Relaxed structures from a DFT study of these cases:
- an O vacancy with added NH near the interface of amorphous SiO2 on amorphous InGaZnO4 (model 2)
- an O vacancy near the interface of amorphous SiO2 on amorphous InGaZnO4 (model 2)

They can include metastable forms and reference structures, such as a clean host or a free molecule. Learned potentials proposed many of the starting structures, and made any amorphous part.

A periodic cell (Ga20HIn20NO149Si35Zn20, charge +2), relaxed in HSE06:
246
Lattice="11 0 0 0 11 0 0 0 26.7144" pbc="T T T"
Zn 9.012 1.012 0.012
In 0.027 9.025 0.095
O 3.587 9.02 0.177
N 7.513 3.598 0.504
Zn 10.654 3.573 0.454
O 6.648 6.756 0.744
O 8.759 2.819 0.85
H 4.237 5.706 0.888
Zn 5.866 10.945 0.857
O 6.838 9.306 1.01
O 9.794 10.607 1.009
Ga 2.616 10.538 1.126
Zn 2.621 7.6 1.225
O 9.891 7.945 1.486
Zn 2.222 2.643 1.702
O 4.061 6.252 1.665
O 4.287 0.036 1.808
O 1.466 9.219 1.819
O 0.755 4.005 1.99
O 9.002 5.374 2.068
O 1.735 0.865 2.189
Zn 10.777 6.476 2.31
In 8.556 9.279 2.339
Zn 10.77 0.52 2.443
In 7.728 3.554 2.705
In 5.839 6.814 2.688
O 3.519 3.471 2.79
O 1.626 6.833 2.864
O 6.548 2.068 3.436
In 2.899 5.289 3.417
O 7.561 7.709 3.526
Ga 4.579 10.346 3.512
O 8.919 10.924 3.518
Ga 1.646 8.611 3.644
O 6.743 5.186 3.708
O 3.546 8.833 3.712
Ga 8.553 6.031 3.825
O 6.368 10.239 3.834
In 0.052 3.685 3.903
Zn 4.705 2.474 3.958
O 0.094 1.67 4.071
Zn 1.893 0.887 4.342
O 9.081 4.027 4.344
O 4.474 6.423 4.347
O 10.206 6.604 4.358
O 3.868 0.702 4.539
Ga 7.324 0.741 4.498
O 0.903 10.055 4.586
Zn 10.042 0.153 5.148
O 1.527 4.691 5.081
Zn 6.901 8.758 5.196
O 4.398 3.844 5.405
Ga 5.687 5.229 5.385
O 1.778 7.818 5.498
Ga 3.703 7.827 5.479
O 8.626 1.421 5.679
O 5.035 9.067 5.999
O 8.382 9.609 6.099
O 2.238 1.893 6.203
Ga 2.715 3.678 6.19
In 0.201 6.406 6.198
O 6.598 6.782 6.153
O 6.197 1.002 6.286
O 6.945 4.247 6.433
In 8.997 3.32 6.458
Ga 1.078 9.548 6.455
In 4.351 0.089 6.553
O 10.989 0.04 6.887
O 9.463 5.37 6.962
O 3.945 6.683 6.974
O 2.7 9.909 7.233
Zn 7.916 0.433 7.34
Ga 7.696 5.838 7.331
Ga 0.838 1.56 7.426
Zn 6.218 2.686 7.386
O 10.877 3.122 7.415
O 10.879 8.366 7.427
Zn 5.519 7.762 7.537
Ga 9.046 8.868 7.614
O 2.814 4.165 7.93
O 8.072 2.323 8.17
O 1.036 6.104 8.176
O 8.207 7.416 8.342
Ga 2.956 6.035 8.373
O 4.389 0.663 8.596
Zn 0.146 4.459 8.839
O 8.371 10.148 8.797
Zn 3.332 2.541 8.906
O 1.643 1.497 9.066
O 5.389 3.092 9.057
O 7.183 5.275 9.064
O 5.395 8.794 9.064
Ga 0.644 7.868 9.246
In 3.51 9.751 9.183
O 2.548 7.766 9.493
O 4.195 5.833 9.783
Ga 8.701 6.204 9.827
Ga 8.603 2.72 9.874
Ga 5.655 4.691 9.938
O 0.491 9.621 10.036
Zn 9.785 10.583 10.094
O 9.966 1.523 10.168
O 9.48 4.413 10.161
O 10.297 7.124 10.217
In 6.97 8.956 10.37
In 5.249 1.371 10.469
Ga 0.695 1.978 10.544
O 1.021 3.826 10.791
O 3.654 2.647 10.872
O 7.342 2.16 11.128
O 3.459 10.593 11.062
Ga 3.712 7.084 11.155
O 7.853 7.133 11.187
O 6.061 10.66 11.314
O 8.671 9.74 11.55
Ga 2.706 3.922 11.683
O 5.912 4.767 11.754
In 1.547 10.117 11.758
O 5.302 7.897 11.879
Zn 10.535 4.664 11.953
O 0.922 1.115 12.122
O 3.006 5.678 12.234
O 2.692 8.262 12.24
In 9.624 7.957 12.271
In 7.562 0.397 12.502
Zn 6.903 3.402 12.699
O 10.77 6.325 12.803
In 6.678 6.421 12.8
In 4.354 9.652 12.775
Zn 1.453 7.053 13.177
O 0.298 9.058 13.291
O 2.528 3.446 13.442
O 6.138 1.854 13.501
O 8.076 4.738 13.541
O 10.324 3.465 13.612
O 8.975 0.707 13.846
O 8.148 7.579 13.84
O 2.434 10.459 13.793
In 0.922 2.108 13.922
O 5.598 10.492 14.163
In 3.444 5.068 14.293
O 5.258 6.207 14.413
Si 1.124 9.844 14.487
Si 9.159 4.093 14.589
Si 5.589 0.993 14.774
O 0.155 0.06 14.985
O 2.161 6.513 15.054
Si 9.513 10.974 15.146
O 4.137 1.517 15.269
O 8.95 9.491 15.33
O 8.29 3.01 15.419
Si 8.158 8.1 15.373
O 4.021 8.224 15.616
Si 5.286 7.216 15.72
O 1.626 2.434 15.754
O 9.844 5.005 15.757
O 6.595 8.116 15.815
O 1.427 8.908 15.753
O 6.596 1.134 16.043
Si 2.514 7.761 16.047
Si 3.142 2.387 16.179
O 3.837 3.967 16.173
O 9.184 0.78 16.493
Si 7.979 1.846 16.49
O 8.889 7.238 16.501
O 5.066 6.195 16.954
Si 9.377 5.825 17.081
Si 4.623 4.725 17.438
O 2.53 7.478 17.616
O 3.147 1.933 17.714
O 5.885 3.856 17.846
O 8.175 5.072 17.849
O 7.968 2.422 17.992
O 10.508 6.121 18.192
O 0.739 0.768 18.469
Si 7.375 3.829 18.481
O 3.621 4.823 18.671
Si 2.018 1.741 18.847
Si 2.544 7.901 19.175
O 1.407 3.151 19.338
O 9.845 9.769 19.314
O 2.955 9.44 19.414
Si 10.848 0.031 19.616
Si 10.837 6.53 19.729
O 1.093 7.532 19.747
O 2.89 1.035 20.022
O 3.603 7.043 20.017
O 7.362 3.883 20.086
Si 3.789 5.459 20.158
O 9.931 1.112 20.428
O 0.148 5.151 20.536
O 9.682 7.405 20.475
Si 2.547 10.544 20.532
Si 1.273 3.996 20.705
O 5.265 5.292 20.712
Si 9.29 8.966 20.65
O 0.953 10.468 20.67
O 7.706 9.021 21.038
O 2.677 4.729 21.066
Si 6.495 4.471 21.312
Si 9.409 0.552 21.859
O 0.978 2.919 21.878
O 9.822 9.941 21.899
O 7.792 0.506 21.998
O 3.193 10.325 21.974
O 5.858 3.264 22.174
O 7.379 5.473 22.188
Si 7.264 9.977 22.295
O 5.677 9.843 22.38
O 10.063 1.468 23.018
Si 4.391 10.572 22.995
O 4.766 1.115 23.241
Si 0.454 2.267 23.238
O 9.654 5.013 23.363
O 8.834 7.381 23.412
Si 5.292 2.6 23.499
Si 8.263 5.858 23.469
O 7.835 9.682 23.806
O 1.418 1.252 24.08
O 3.993 3.374 24.154
O 1.064 5.928 24.247
O 0.379 3.445 24.336
Si 8.872 8.616 24.443
O 3.951 9.946 24.42
Si 10.8 4.931 24.463
O 6.477 2.674 24.617
O 7.493 5.563 24.832
O 3.281 7.367 24.799
O 10.285 9.174 24.924
Si 2.138 6.367 25.363
Si 4.057 8.67 25.383
O 5.635 8.314 25.501
Si 1.304 1.291 25.699
Si 3.571 3.532 25.69
O 8.209 8.046 25.864
O 2.935 5.008 25.959
O 10.24 5.066 26
Si 6.422 2.657 26.227
O 2.47 2.414 26.266
O 1.643 10.828 26.283
O 10.905 1.8 26.353
O 6.91 1.142 26.612
O 4.91 3.211 26.606
O 1.352 7.123 26.557
Si 6.777 8.133 26.59
In 8.293 5.583 26.71

A periodic cell (Ga20HIn20NO149Si35Zn20, charge +3, net moment 1 μB), relaxed in HSE06:
246
Lattice="11 0 0 0 11 0 0 0 26.7144" pbc="T T T"
Zn 9.016 1.008 0.002
In 0.035 9.018 0.087
O 3.593 9.015 0.174
Zn 10.664 3.573 0.446
N 7.521 3.594 0.501
O 6.653 6.746 0.747
O 8.768 2.816 0.847
Zn 5.868 10.929 0.825
H 4.242 5.705 0.895
O 6.838 9.293 1.016
O 9.796 10.603 1.007
Ga 2.628 10.533 1.114
Zn 2.628 7.6 1.22
O 9.909 7.94 1.492
Zn 2.24 2.652 1.688
O 4.067 6.248 1.676
O 4.301 0.026 1.799
O 1.476 9.223 1.819
O 0.769 4.021 1.986
O 9.009 5.37 2.074
O 1.753 0.869 2.179
Zn 10.79 6.456 2.289
In 8.566 9.27 2.328
Zn 10.79 0.525 2.409
In 7.745 3.555 2.698
In 5.854 6.804 2.689
O 3.504 3.459 2.84
O 1.63 6.836 2.871
O 6.566 2.07 3.436
In 2.904 5.298 3.411
O 7.568 7.706 3.539
Ga 4.588 10.337 3.497
O 8.923 10.905 3.525
Ga 1.646 8.614 3.637
O 6.761 5.184 3.727
O 3.548 8.826 3.726
Ga 8.568 6.035 3.822
O 6.37 10.226 3.849
In 0.069 3.684 3.894
Zn 4.729 2.471 3.969
O 0.108 1.665 4.058
Zn 1.911 0.883 4.308
O 9.1 4.016 4.349
O 4.492 6.409 4.366
O 10.215 6.601 4.374
O 3.877 0.696 4.524
Ga 7.344 0.729 4.47
O 0.917 10.053 4.591
Zn 10.073 0.167 5.127
O 1.539 4.691 5.094
Zn 6.903 8.752 5.202
Ga 5.718 5.227 5.401
O 4.448 3.818 5.459
O 1.774 7.817 5.516
Ga 3.705 7.82 5.473
O 8.631 1.396 5.675
O 5.033 9.054 6.016
O 8.365 9.592 6.146
O 2.259 1.881 6.205
Ga 2.736 3.667 6.178
In 0.217 6.397 6.199
O 6.627 6.784 6.21
O 6.193 1 6.278
In 9 3.295 6.44
In 4.348 0.091 6.529
O 6.984 4.256 6.455
Ga 1.092 9.535 6.455
O 10.985 0.016 6.889
O 9.51 5.332 7
O 3.93 6.676 6.981
O 2.702 9.926 7.241
Zn 7.891 0.403 7.314
Ga 0.854 1.529 7.41
Zn 6.205 2.686 7.353
O 10.869 3.072 7.422
Ga 7.746 5.834 7.361
Zn 5.5 7.75 7.539
O 10.909 8.368 7.487
Ga 9.081 8.875 7.638
O 2.771 4.157 7.927
O 8.055 2.298 8.16
O 1.025 6.116 8.227
Ga 2.945 6.018 8.37
O 8.367 7.374 8.407
O 4.408 0.67 8.586
Zn 0.136 4.439 8.781
O 8.348 10.13 8.826
Zn 3.324 2.538 8.886
O 5.384 3.109 9.032
O 1.653 1.453 9.061
O 7.17 5.32 9.093
O 5.393 8.766 9.08
In 3.531 9.769 9.17
Ga 0.664 7.855 9.285
O 2.56 7.794 9.509
O 4.167 5.82 9.789
Ga 8.571 2.703 9.853
Ga 5.64 4.697 9.925
Ga 8.702 6.186 9.893
O 0.408 9.576 10.113
Zn 9.756 10.625 10.102
O 9.959 1.546 10.178
O 9.449 4.401 10.168
In 5.244 1.397 10.443
O 10.389 7.049 10.408
In 6.97 8.998 10.356
Ga 0.706 1.968 10.519
O 1.01 3.816 10.772
O 3.648 2.678 10.853
O 3.449 10.625 11.046
O 7.314 2.172 11.124
Ga 3.723 7.105 11.132
O 7.883 7.188 11.215
O 6.033 10.679 11.314
O 8.632 9.812 11.579
Ga 2.697 3.954 11.66
O 5.903 4.796 11.744
In 1.554 10.133 11.749
Zn 10.472 4.496 11.913
O 5.312 7.907 11.88
O 0.899 1.115 12.11
O 2.97 5.716 12.232
O 2.717 8.305 12.215
In 9.566 8.093 12.319
In 7.499 0.436 12.539
O 10.818 6.325 12.531
Zn 6.88 3.426 12.685
In 4.373 9.685 12.745
In 6.671 6.436 12.797
Zn 1.521 7.094 13.149
O 0.305 8.96 13.323
O 2.514 3.463 13.416
O 6.106 1.904 13.516
O 8.099 4.737 13.501
O 10.35 3.506 13.628
O 8.958 0.755 13.835
O 2.394 10.46 13.777
In 0.943 2.095 13.909
O 8.207 7.519 13.869
O 5.606 10.532 14.145
In 3.432 5.062 14.298
O 5.248 6.192 14.401
Si 1.105 9.831 14.496
Si 9.149 4.108 14.594
Si 5.569 1.028 14.785
O 0.123 0.046 14.949
O 2.119 6.533 15.012
Si 9.483 -0.001 15.129
O 4.107 1.519 15.272
O 8.905 9.514 15.266
O 8.299 3.025 15.425
Si 8.156 8.106 15.387
O 4.005 8.206 15.594
O 1.608 2.447 15.742
O 9.815 5.078 15.722
Si 5.273 7.203 15.709
O 6.582 8.107 15.77
O 1.424 8.923 15.774
O 6.582 1.167 16.045
Si 2.498 7.759 16.046
Si 3.119 2.394 16.191
O 3.815 3.974 16.174
O 9.166 0.782 16.487
Si 7.972 1.862 16.5
O 8.893 7.295 16.544
O 5.059 6.191 16.944
Si 9.361 5.855 17.089
Si 4.613 4.723 17.445
O 2.525 7.454 17.605
O 3.123 1.938 17.718
O 5.878 3.85 17.834
O 8.147 5.087 17.815
O 7.974 2.441 17.995
O 10.499 6.107 18.196
O 0.724 0.769 18.472
Si 7.365 3.845 18.48
O 3.616 4.821 18.676
Si 2.001 1.739 18.862
Si 2.537 7.895 19.17
O 1.398 3.151 19.348
O 9.832 9.768 19.314
O 2.946 9.435 19.396
Si 10.839 0.026 19.623
Si 10.829 6.526 19.736
O 1.085 7.526 19.733
O 2.883 1.026 20.022
O 3.599 7.041 20.01
O 7.361 3.908 20.079
Si 3.781 5.459 20.167
O 9.931 1.109 20.438
O 0.138 5.149 20.543
O 9.675 7.403 20.472
Si 2.543 10.532 20.528
Si 1.264 3.996 20.717
O 5.258 5.293 20.716
Si 9.282 8.964 20.654
O 0.949 10.453 20.665
O 7.7 9.017 21.043
O 2.668 4.733 21.072
Si 6.492 4.478 21.317
Si 9.405 0.547 21.868
O 0.971 2.921 21.889
O 9.82 9.936 21.901
O 7.788 0.501 22.005
O 3.192 10.311 21.967
O 5.864 3.262 22.17
O 7.379 5.48 22.186
Si 7.26 9.973 22.301
O 5.673 9.837 22.382
O 10.06 1.46 23.029
Si 4.387 10.568 22.991
O 4.76 1.113 23.232
Si 0.449 2.264 23.247
O 9.653 5.01 23.367
O 8.841 7.379 23.416
Si 5.293 2.595 23.492
Si 8.263 5.859 23.468
O 7.831 9.677 23.812
O 1.42 1.252 24.085
O 3.998 3.374 24.151
O 1.067 5.92 24.249
O 0.37 3.439 24.35
Si 8.873 8.615 24.445
O 3.952 9.945 24.42
Si 10.799 4.929 24.465
O 6.477 2.666 24.613
O 7.487 5.562 24.828
O 3.282 7.363 24.797
O 10.284 9.179 24.925
Si 2.143 6.362 25.362
Si 4.061 8.666 25.376
O 5.638 8.309 25.502
Si 1.312 1.289 25.702
Si 3.58 3.532 25.687
O 8.215 8.04 25.87
O 2.943 5.007 25.965
O 10.244 5.071 26.005
Si 6.428 2.654 26.222
O 2.478 2.414 26.27
O 1.649 10.823 26.28
O 10.917 1.794 26.372
O 6.92 1.14 26.61
O 4.918 3.209 26.608
O 1.357 7.116 26.561
Si 6.78 8.123 26.59
In 8.294 5.576 26.699
